Relaxed point defects in Zr3AlFe5 (C2/m)

Each is one defect in a periodic cell, named by the atoms that it adds and removes. Nearby atoms may have rearranged, and its site needn't be the most stable one. Unless it was free, the lattice is the bulk crystal's, which may come from another functional.

One Zr vacancy (Al10Fe50Zr29, net moment 79.1 μB), relaxed in r2SCAN:
89
Lattice="11.6348 0 -4.1753 10.166 -7.5513 4.1384 -10.166 -7.5513 -4.1384" pbc="T T T"
Fe 4.371 -10.053 -6.252
Fe 2.181 -8.794 -6.272
Fe 2.183 -6.302 -6.259
Fe 6.553 -11.321 -6.241
Fe 6.56 -8.805 -6.215
Fe 0.016 -7.551 -6.227
Fe 6.578 -6.329 -6.215
Fe 4.392 -5.109 -6.236
Zr -0.012 -10.055 -4.703
Zr 8.686 -10.058 -4.693
Zr -4.31 -7.567 -4.696
Zr 4.407 -7.558 -4.7
Zr -0.014 -5.04 -4.681
Zr 8.725 -5.05 -4.704
Al 7.27 -12.596 -4.156
Al 2.913 -10.058 -4.181
Al 11.596 -10.065 -4.156
Fe 7.276 -7.552 -4.159
Al 2.919 -5.035 -4.174
Al 7.274 -2.51 -4.177
Fe -1.447 -7.548 -4.149
Zr 10.219 -12.591 -3.636
Zr -2.881 -10.061 -3.604
Zr 5.824 -10.063 -3.565
Zr 1.426 -7.554 -3.575
Zr 10.164 -7.559 -3.636
Zr -7.305 -7.542 -3.629
Zr -2.899 -5.03 -3.621
Zr 5.827 -5.017 -3.633
Zr 10.214 -2.513 -3.644
Fe 3.631 -13.857 -2.113
Fe 8.009 -13.855 -2.062
Fe 5.81 -12.601 -2.075
Fe -0.723 -11.32 -2.068
Fe 3.645 -11.345 -2.125
Fe 7.969 -11.327 -2.075
Fe 12.297 -11.339 -2.09
Fe 1.442 -10.054 -2.119
Fe 10.143 -10.052 -2.083
Fe -0.732 -8.801 -2.086
Fe 3.65 -8.785 -2.102
Fe 7.963 -8.792 -2.103
Fe 12.332 -8.786 -2.06
Fe -2.896 -7.557 -2.072
Fe 5.812 -7.539 -2.085
Fe 14.557 -7.525 -2.087
Fe -0.728 -6.315 -2.095
Fe 3.653 -6.302 -2.06
Fe 7.986 -6.3 -2.117
Fe 12.371 -6.303 -2.056
Fe 1.47 -5.053 -2.084
Fe 10.185 -5.047 -2.094
Fe -5.038 -3.821 -2.059
Fe -0.714 -3.781 -2.079
Fe 3.639 -3.774 -2.105
Fe 8 -3.772 -2.095
Fe 12.361 -3.779 -2.112
Fe 5.812 -2.503 -2.111
Fe 3.632 -1.251 -2.142
Fe 8.012 -1.247 -2.075
Zr 14.528 -10.078 -0.886
Zr 18.943 -7.547 -0.56
Zr 5.801 -5.029 -0.559
Zr 14.517 -5.033 -0.571
Zr 1.443 -2.514 -0.562
Zr 1.54 -12.414 -0.478
Zr 10.199 -7.546 -0.535
Zr 5.52 -10.041 -0.426
Zr 1.637 -7.774 -0.422
Fe 0.019 -15.077 0
Al 4.37 -12.629 0.008
Al 8.678 -10.056 -0.01
Fe 4.371 -7.524 0.001
Fe 13.076 -7.545 -0.028
Al 0.032 -5.085 -0.008
Al 8.718 -5.038 -0.01
Al 4.357 -2.51 -0.02
Zr 11.678 -10.053 0.496
Zr 7.209 -7.556 0.515
Zr 15.931 -7.58 0.483
Zr 2.926 -5.059 0.516
Zr 11.643 -5.029 0.544
Fe 5.083 -6.288 2.05
Fe 7.264 -10.052 2.076
Fe 5.09 -8.76 2.057
Fe 9.459 -8.787 2.084
Fe 11.629 -7.527 2.067
Fe 9.473 -6.278 2.108
Fe 7.266 -5.035 2.073

One Fe vacancy (Al10Fe49Zr30, net moment 77.2 μB), relaxed in r2SCAN:
89
Lattice="11.6348 0 -4.1753 10.166 -7.5513 4.1384 -10.166 -7.5513 -4.1384" pbc="T T T"
Fe 1.467 -7.548 -8.311
Fe 2.183 -8.794 -6.256
Fe 2.177 -6.295 -6.262
Fe 4.375 -10.055 -6.237
Fe 6.57 -8.796 -6.224
Fe 0.012 -7.556 -6.233
Fe 6.566 -6.305 -6.219
Fe 4.382 -5.054 -6.232
Zr 8.69 -10.07 -4.776
Zr -0.003 -10.06 -4.697
Zr 4.41 -7.554 -4.693
Zr -4.319 -7.547 -4.688
Zr 0.003 -5.078 -4.672
Zr 8.705 -5.03 -4.716
Al 7.275 -12.603 -4.18
Al 2.922 -10.06 -4.159
Al 11.629 -10.057 -4.171
Fe 7.277 -7.554 -4.168
Fe -1.444 -7.548 -4.156
Al 11.631 -5.038 -4.173
Al 7.267 -2.509 -4.17
Al 2.914 -5.052 -4.149
Zr 10.186 -12.629 -3.656
Zr 10.13 -7.514 -3.658
Zr -2.881 -10.055 -3.643
Zr 5.851 -10.059 -3.629
Zr 1.426 -7.562 -3.619
Zr -7.293 -7.547 -3.604
Zr -2.877 -5.036 -3.615
Zr 5.837 -5.039 -3.627
Zr 10.192 -2.508 -3.631
Fe 3.623 -13.856 -2.11
Fe 8.012 -13.846 -2.066
Fe 5.807 -12.605 -2.096
Fe -0.726 -11.322 -2.07
Fe 3.638 -11.325 -2.082
Fe 7.99 -11.337 -2.098
Fe 12.365 -11.337 -2.092
Fe 1.462 -10.056 -2.083
Fe -0.732 -8.803 -2.097
Fe 3.651 -8.799 -2.053
Fe 8.005 -8.798 -2.137
Fe 12.35 -8.798 -2.053
Fe -2.906 -7.545 -2.088
Fe 5.808 -7.54 -2.088
Fe 14.547 -7.54 -2.102
Fe -0.736 -6.307 -2.097
Fe 3.647 -6.31 -2.055
Fe 7.989 -6.313 -2.113
Fe 12.366 -6.313 -2.077
Fe 1.458 -5.058 -2.068
Fe 10.178 -5.047 -2.095
Fe -0.72 -3.77 -2.083
Fe 3.634 -3.777 -2.078
Fe 7.994 -3.778 -2.095
Fe 12.361 -3.778 -2.095
Fe 5.814 -2.503 -2.091
Fe 3.62 -1.245 -2.105
Fe 8.007 -1.243 -2.072
Zr 14.504 -10.059 -0.561
Zr 18.929 -7.562 -0.571
Zr 14.518 -5.039 -0.563
Zr 1.431 -12.587 -0.538
Zr 5.804 -10.059 -0.55
Zr 1.479 -7.553 -0.533
Zr 10.225 -7.514 -0.532
Zr 5.797 -5.041 -0.549
Zr 1.435 -2.504 -0.51
Al 4.36 -12.586 -0.007
Al 8.727 -10.057 -0.019
Fe 4.36 -7.555 -0.007
Fe 13.079 -7.554 -0.022
Al 8.724 -5.038 -0.017
Al 4.36 -2.506 -0.007
Zr 2.916 -10.059 0.535
Zr 7.242 -7.553 0.518
Zr 15.945 -7.554 0.503
Zr 2.923 -5.041 0.534
Zr 11.651 -5.03 0.526
Zr 11.665 -10.07 0.586
Fe 5.069 -8.799 2.039
Fe 5.074 -6.31 2.04
Fe 5.082 -11.325 2.067
Fe 7.258 -10.056 2.068
Fe 9.452 -8.803 2.082
Fe 11.626 -7.545 2.073
Fe 9.456 -6.307 2.082
Fe 7.263 -5.058 2.053
Fe 5.086 -3.777 2.063

One Al vacancy (Al9Fe50Zr30, net moment 78.1 μB), relaxed in r2SCAN:
89
Lattice="11.6348 0 -4.1753 10.166 -7.5513 4.1384 -10.166 -7.5513 -4.1384" pbc="T T T"
Fe 2.179 -8.797 -6.255
Fe 2.176 -6.303 -6.269
Fe 6.552 -11.325 -6.243
Fe 4.369 -10.054 -6.24
Fe 6.563 -8.799 -6.217
Fe 0.011 -7.55 -6.227
Fe 6.565 -6.305 -6.218
Fe 4.378 -5.045 -6.248
Zr -0.012 -10.052 -4.657
Zr 8.704 -10.059 -4.695
Zr -4.315 -7.551 -4.682
Zr 4.404 -7.552 -4.698
Zr -0.009 -5.044 -4.71
Zr 8.714 -5.04 -4.711
Al 7.27 -12.594 -4.168
Fe 7.275 -7.55 -4.167
Al 2.917 -5.04 -4.173
Al 7.277 -2.508 -4.164
Al 2.917 -10.059 -4.148
Fe -1.444 -7.545 -4.141
Zr 10.145 -7.551 -3.653
Zr 10.197 -12.6 -3.649
Zr -2.892 -10.058 -3.597
Zr 5.835 -10.061 -3.624
Zr -7.297 -7.556 -3.61
Zr 1.431 -7.536 -3.612
Zr -2.878 -5.04 -3.612
Zr 5.839 -5.041 -3.627
Zr 10.2 -2.508 -3.615
Fe 12.357 -11.318 -2.169
Fe 10.185 -10.047 -2.16
Fe 3.626 -13.855 -2.108
Fe 8.009 -13.855 -2.067
Fe 5.817 -12.599 -2.088
Fe 3.632 -11.328 -2.073
Fe 8.003 -11.328 -2.102
Fe 3.646 -8.793 -2.051
Fe 7.989 -8.793 -2.124
Fe 12.357 -8.812 -2.126
Fe -2.899 -7.555 -2.066
Fe 5.817 -7.552 -2.088
Fe 14.534 -7.555 -2.11
Fe -0.729 -6.306 -2.1
Fe 3.646 -6.304 -2.06
Fe 7.989 -6.304 -2.115
Fe 12.364 -6.306 -2.075
Fe 1.457 -5.047 -2.086
Fe 10.177 -5.047 -2.089
Fe -0.721 -3.772 -2.084
Fe 3.636 -3.773 -2.094
Fe 7.999 -3.773 -2.081
Fe 12.356 -3.772 -2.091
Fe 5.817 -2.504 -2.088
Fe 3.625 -1.245 -2.12
Fe 8.01 -1.245 -2.056
Fe -0.722 -11.318 -2.006
Fe 1.45 -10.047 -2.015
Fe -0.722 -8.812 -2.049
Zr 5.8 -10.061 -0.551
Zr 14.526 -10.058 -0.579
Zr 18.932 -7.556 -0.566
Zr 10.203 -7.536 -0.563
Zr 14.513 -5.04 -0.563
Zr 1.435 -2.508 -0.56
Zr 1.438 -12.6 -0.526
Zr 1.49 -7.551 -0.522
Zr 5.796 -5.041 -0.548
Al 4.365 -12.594 -0.007
Al 8.718 -10.059 -0.027
Fe 4.36 -7.55 -0.009
Fe 13.079 -7.545 -0.034
Al 0 -5.037 0
Al 8.718 -5.04 -0.002
Al 4.357 -2.508 -0.011
Fe 0 -0.002 0
Zr 2.931 -10.059 0.519
Zr 11.647 -10.052 0.481
Zr 7.231 -7.552 0.522
Zr 15.95 -7.551 0.507
Zr 2.921 -5.04 0.535
Zr 11.644 -5.044 0.534
Fe 5.071 -8.799 2.041
Fe 5.07 -6.305 2.043
Fe 5.083 -11.325 2.067
Fe 7.266 -10.054 2.065
Fe 9.456 -8.797 2.08
Fe 11.624 -7.55 2.052
Fe 9.459 -6.303 2.094
Fe 7.257 -5.045 2.072
